Relaxed point defects in Ba2Bi2O5 (P21/c)

Each is one defect in a periodic cell, named by the atoms that it adds and removes. Nearby atoms may have rearranged, and its site needn't be the most stable one. Unless it was free, the lattice is the bulk crystal's, which may come from another functional.

Bi in place of one Ba atom (Ba11Bi13O30, charge +1), loosely relaxed in r2SCAN:
54
Lattice="1.0898 7.5428 -6.0699 8.5045 0 -6.0986 -6.3249 -7.5428 -6.0413" pbc="T T T"
O 2.769 -3.646 -15.06
Ba 5.234 3.14 -13.899
Bi 3.393 -0.93 -13.751
O 0.103 -3.15 -13.714
Bi 1.49 -4.682 -13.541
Ba -0.274 -0.589 -13.547
O 4.66 0.684 -13.423
O 4.554 -2.089 -12.416
O 2.09 -0.299 -11.962
O -5.035 -0.038 -11.877
O -0.036 2.176 -11.934
Bi -2.993 0.525 -11.076
Bi 2.911 -2.979 -10.873
O -0.72 -0.472 -10.746
Ba 4.603 0.515 -10.703
Bi 2.886 4.727 -10.748
O 7.026 6.888 -10.642
O -3.192 -4.404 -10.48
Ba -0.868 -3.127 -10.508
Bi 0.819 0.913 -10.493
O 4.193 3.137 -10.461
Ba 6.592 4.327 -10.531
Bi 0.903 -6.57 -10.383
O 4.054 -2.008 -9.401
O -3.472 -1.568 -9.388
O 3.927 6 -9.361
O 1.625 -3.878 -9.265
O 6.806 1.686 -8.943
O -0.666 1.903 -8.877
O 1.713 4.186 -8.868
O -0.709 -5.796 -8.833
Bi 2.345 -0.998 -7.76
Ba 4.119 3.145 -7.761
Bi 2.342 6.483 -7.779
Ba -3.248 -4.364 -7.701
O -0.906 -3.038 -7.733
O 3.725 0.562 -7.708
Bi 0.417 -4.606 -7.489
Ba -1.456 -0.499 -7.531
O -0.94 4.466 -7.456
Ba 6.109 -0.552 -7.376
Bi 0.414 2.906 -7.383
O -3.74 -6.94 -7.19
O 3.423 -2.089 -6.304
O 3.417 5.426 -6.333
O 1.143 -0.04 -6.156
O -1.15 2.04 -5.857
O 6.159 1.98 -5.87
O -4.297 -4.716 -4.757
Ba 3.591 0.613 -4.835
O -1.494 -0.669 -4.656
Bi 1.773 4.71 -4.649
Bi -0.125 0.855 -4.454
Ba -1.961 -3.188 -4.342

Bi in place of one Ba atom (Ba11Bi13O30, charge +2, atomic moments summing to 0.9 μB), loosely relaxed in r2SCAN:
54
Lattice="1.0898 7.5428 -6.0699 8.5045 0 -6.0986 -6.3249 -7.5428 -6.0413" pbc="T T T"
O 2.769 -3.587 -15.034
Ba 5.228 3.135 -13.922
Bi 3.405 -0.988 -13.784
O 0.08 -3.135 -13.698
Bi 1.473 -4.658 -13.515
Ba -0.285 -0.588 -13.546
O 4.584 0.67 -13.34
O 4.552 -2.167 -12.442
O 0.124 2.149 -11.977
O -5.08 -0.007 -11.909
O 2.141 -0.78 -11.675
Bi -3.042 0.54 -11.122
Bi 2.984 -2.857 -10.889
O -0.783 -0.423 -10.763
Bi 2.905 4.723 -10.754
Ba 4.637 0.531 -10.667
Ba -0.867 -3.087 -10.558
O 7.024 6.898 -10.632
O -3.199 -4.367 -10.493
Ba 6.589 4.329 -10.523
Bi 0.902 -6.563 -10.404
Bi 0.792 0.872 -10.431
O 4.201 3.135 -10.445
O 4.146 -1.999 -9.404
O 3.926 6.013 -9.36
O 1.625 -3.712 -9.336
O -3.563 -1.532 -9.345
O -0.727 -5.764 -8.86
O 6.83 1.708 -8.945
O -0.566 1.861 -8.9
O 1.725 4.189 -8.849
Ba -3.261 -4.388 -7.751
Bi 2.334 6.465 -7.821
O -0.937 -3.018 -7.731
Bi 2.34 -0.984 -7.746
O 3.729 0.564 -7.688
Ba 4.104 3.15 -7.745
Bi 0.395 -4.569 -7.538
Ba -1.486 -0.479 -7.507
O -0.952 4.427 -7.491
Ba 6.112 -0.571 -7.395
Bi 0.441 2.912 -7.358
O -3.753 -6.937 -7.195
O 3.405 -2.115 -6.304
O 3.396 5.484 -6.31
O 1.137 -0.057 -6.156
O -1.159 2.029 -5.882
O 6.165 1.99 -5.889
Ba 3.597 0.636 -4.854
O -4.293 -4.726 -4.801
Bi 1.743 4.723 -4.657
O -1.484 -0.671 -4.634
Bi -0.129 0.867 -4.453
Ba -1.926 -3.198 -4.356

One interstitial F atom (Ba12Bi12FO30, charge -1), relaxed in r2SCAN:
55
Lattice="1.0898 7.5428 -6.0699 8.5045 0 -6.0986 -6.3249 -7.5428 -6.0413" pbc="T T T"
Bi 3.421 -0.879 -13.777
Ba 5.17 3.217 -13.801
O 0.162 -3.102 -13.594
O 4.785 0.671 -13.62
Bi 1.489 -4.691 -13.49
Ba -0.265 -0.533 -13.485
O 4.545 -2.009 -12.392
O -2.908 -2.022 -12.307
O 2.215 -0.004 -12.069
O -0.207 2.053 -11.933
Bi 2.874 -2.829 -10.756
Ba 4.651 0.574 -10.778
Ba -0.858 -3.173 -10.666
Ba -2.753 0.597 -10.745
O 7.081 6.856 -10.713
O 4.198 -4.42 -10.574
O -0.39 -0.624 -10.646
O 4.274 3.095 -10.55
Bi 2.977 4.739 -10.63
Bi 0.957 -6.625 -10.475
Bi 0.924 0.977 -10.503
Ba 6.604 4.346 -10.445
O -3.556 -1.672 -9.35
O 3.948 -1.728 -9.316
O 9.016 3.768 -9.153
O 4.162 5.839 -9.2
O 1.632 -3.737 -9.146
O 1.676 3.757 -9.033
O -0.631 -5.938 -8.93
O 6.715 1.781 -8.874
O -0.705 1.727 -8.835
O -1.2 -3.235 -8.182
Ba -3.425 -4.318 -7.765
Bi 2.327 -0.892 -7.69
Ba 4.115 3.179 -7.75
Bi 2.378 6.639 -7.726
O 3.694 0.663 -7.579
O -3.723 -6.858 -7.501
Bi 0.254 -4.545 -7.541
Ba 6.062 -0.574 -7.454
O -0.96 4.416 -7.548
Ba -1.364 -0.7 -7.397
Bi 0.377 2.811 -7.384
O 3.457 -1.977 -6.284
O 1.109 0.198 -6.111
F -0.105 -2.576 -6.03
O 6.181 1.986 -5.889
O -1.259 2.04 -5.793
Ba 3.612 0.584 -4.71
Bi 1.751 4.716 -4.738
O 3.083 3.12 -4.591
O -1.527 -0.615 -4.449
Bi -0.154 0.936 -4.381
Ba -1.924 -3.188 -4.282
O 0.03 0.005 -0.054
